Relaxed structures: Fm-3m Ir(100) on P4/nmm LaSF(001)

9 cells of Ir(100) on 4 of LaSF(001), with [01-1] along [100]; the film is strained by −0.7% and −0.7% in the plane and +0.6% along its normal. The learned potential PET-MAD placed the film on the substrate, for up to three pairs of terminations. DFT then relaxed up to 6 Å on each side of the interface, with the rest of the substrate held and the rest of the film rigid, and the same atoms of each slab alone.

The interface (F24Ir63La24S24), relaxed in r2SCAN+rVV10:
135
Lattice="8.0772 0 0 0 8.0772 0 0 0 46.08" pbc="T T F"
S 2.022 0.001 6.901
S 6.06 0.001 6.901
S 2.022 4.04 6.901
S 6.06 4.04 6.901
La 0.004 2.014 7.796
La 4.043 2.014 7.796
La 0.004 6.053 7.796
La 4.043 6.053 7.796
F 2.022 2.016 9.412
F 6.06 2.016 9.412
F 0.006 4.034 9.414
F 4.044 4.034 9.414
F 2.022 6.054 9.412
F 6.06 6.054 9.412
F 0.006 8.072 9.414
F 4.044 8.072 9.414
La 2.022 4.037 11.018
La 6.06 4.037 11.018
La 2.022 8.076 11.018
La 6.06 8.076 11.018
S 0 2.019 11.841
S 4.039 2.019 11.841
S 0 6.058 11.841
S 4.039 6.058 11.841
S 2.019 0 13.947
S 6.058 0 13.947
S 2.019 4.039 13.947
S 6.058 4.039 13.947
La 0 2.019 14.769
La 4.039 2.019 14.769
La 0 6.058 14.769
La 4.039 6.058 14.769
F 0 0 16.36
F 4.039 0 16.36
F 2.019 2.019 16.36
F 6.058 2.019 16.36
F 0 4.039 16.36
F 4.039 4.039 16.36
F 2.019 6.058 16.36
F 6.058 6.058 16.36
La 2.019 0 17.952
La 6.058 0 17.952
La 2.019 4.039 17.952
La 6.058 4.039 17.952
S 0 2.019 18.774
S 4.039 2.019 18.774
S 0 6.058 18.774
S 4.039 6.058 18.774
S 2.019 0 20.879
S 6.058 0 20.879
S 2.019 4.039 20.879
S 6.058 4.039 20.879
La 0.001 2.019 21.692
La 4.039 2.019 21.708
La 0.001 6.058 21.707
La 4.039 6.058 21.692
F 1.946 2.019 23.259
F 6.134 2.019 23.259
F 4.039 4.113 23.259
F 4.039 8.002 23.259
F 0.001 4.108 23.361
F 1.951 6.058 23.361
F 6.129 6.058 23.361
F 0.001 8.007 23.361
La 2.044 0.023 24.903
La 6.035 0.023 24.904
La 2.044 4.014 24.904
La 6.035 4.014 24.903
S 4.04 2.019 25.379
S 0.002 2.019 25.741
S 4.04 6.058 25.741
S 0.002 6.058 26.313
Ir 1.392 2.019 27.671
Ir 4.041 2.019 27.692
Ir 6.689 2.019 27.671
Ir 1.367 4.693 27.73
Ir 4.041 4.668 27.671
Ir 6.714 4.692 27.73
Ir 1.367 7.423 27.73
Ir 4.041 7.447 27.671
Ir 6.714 7.423 27.73
Ir 0.002 0.677 29.622
Ir 2.69 0.668 29.578
Ir 5.391 0.668 29.578
Ir 0.002 3.361 29.622
Ir 2.69 3.37 29.578
Ir 5.391 3.37 29.578
Ir 0.002 6.058 29.637
Ir 2.699 6.058 29.622
Ir 5.383 6.058 29.622
Ir 1.353 2.019 31.528
Ir 4.041 2.019 31.534
Ir 6.729 2.019 31.528
Ir 1.352 4.708 31.535
Ir 4.041 4.707 31.528
Ir 6.73 4.708 31.535
Ir 1.352 7.407 31.535
Ir 4.041 7.408 31.528
Ir 6.73 7.407 31.535
Ir 0.002 0.673 33.475
Ir 2.695 0.673 33.475
Ir 5.387 0.673 33.475
Ir 0.002 3.366 33.475
Ir 2.695 3.366 33.475
Ir 5.387 3.366 33.475
Ir 0.002 6.058 33.475
Ir 2.695 6.058 33.475
Ir 5.387 6.058 33.475
Ir 1.349 2.018 35.415
Ir 4.042 2.018 35.415
Ir 6.734 2.018 35.415
Ir 1.349 4.71 35.415
Ir 4.042 4.71 35.415
Ir 6.734 4.71 35.415
Ir 1.349 7.403 35.415
Ir 4.042 7.403 35.415
Ir 6.734 7.403 35.415
Ir 0.005 0.67 37.351
Ir 2.697 0.67 37.351
Ir 5.39 0.67 37.351
Ir 0.005 3.362 37.351
Ir 2.697 3.362 37.351
Ir 5.39 3.362 37.351
Ir 0.005 6.054 37.351
Ir 2.697 6.054 37.351
Ir 5.39 6.054 37.351
Ir 1.354 2.014 39.189
Ir 4.046 2.014 39.189
Ir 6.738 2.014 39.189
Ir 1.354 4.706 39.189
Ir 4.046 4.706 39.189
Ir 6.738 4.706 39.189
Ir 1.354 7.398 39.189
Ir 4.046 7.398 39.189
Ir 6.738 7.398 39.189

The strained slab of Fm-3m Ir(100) alone (Ir63), relaxed in r2SCAN+rVV10:
63
Lattice="8.0772 0 0 0 8.0772 0 0 0 25.6" pbc="T T F"
Ir 1.347 2.021 7.058
Ir 4.039 2.021 7.058
Ir 6.731 2.021 7.058
Ir 1.347 4.714 7.058
Ir 4.039 4.714 7.058
Ir 6.731 4.714 7.058
Ir 1.347 7.406 7.058
Ir 4.039 7.406 7.058
Ir 6.732 7.406 7.058
Ir 0.001 0.676 8.915
Ir 2.693 0.676 8.915
Ir 5.385 0.675 8.915
Ir 0.001 3.368 8.915
Ir 2.693 3.368 8.915
Ir 5.385 3.368 8.915
Ir 0.001 6.06 8.915
Ir 2.693 6.06 8.915
Ir 5.385 6.06 8.915
Ir 1.347 2.022 10.851
Ir 4.039 2.022 10.851
Ir 6.731 2.022 10.851
Ir 1.347 4.714 10.851
Ir 4.039 4.714 10.851
Ir 6.731 4.714 10.851
Ir 1.347 7.407 10.851
Ir 4.039 7.407 10.851
Ir 6.731 7.407 10.851
Ir 0 0.676 12.8
Ir 2.692 0.676 12.8
Ir 5.384 0.676 12.8
Ir 0 3.369 12.8
Ir 2.692 3.369 12.8
Ir 5.384 3.369 12.8
Ir 0 6.061 12.8
Ir 2.692 6.061 12.8
Ir 5.384 6.061 12.8
Ir 1.347 2.021 14.739
Ir 4.039 2.021 14.739
Ir 6.732 2.021 14.739
Ir 1.347 4.714 14.739
Ir 4.039 4.714 14.739
Ir 6.732 4.714 14.739
Ir 1.347 7.406 14.739
Ir 4.039 7.406 14.739
Ir 6.732 7.406 14.739
Ir 0.003 0.673 16.675
Ir 2.695 0.673 16.675
Ir 5.387 0.673 16.675
Ir 0.003 3.365 16.675
Ir 2.695 3.365 16.675
Ir 5.387 3.365 16.675
Ir 0.003 6.058 16.675
Ir 2.695 6.058 16.675
Ir 5.387 6.058 16.675
Ir 1.351 2.017 18.514
Ir 4.043 2.017 18.514
Ir 6.736 2.017 18.514
Ir 1.351 4.709 18.514
Ir 4.043 4.709 18.514
Ir 6.736 4.709 18.514
Ir 1.351 7.402 18.514
Ir 4.043 7.402 18.514
Ir 6.736 7.402 18.514
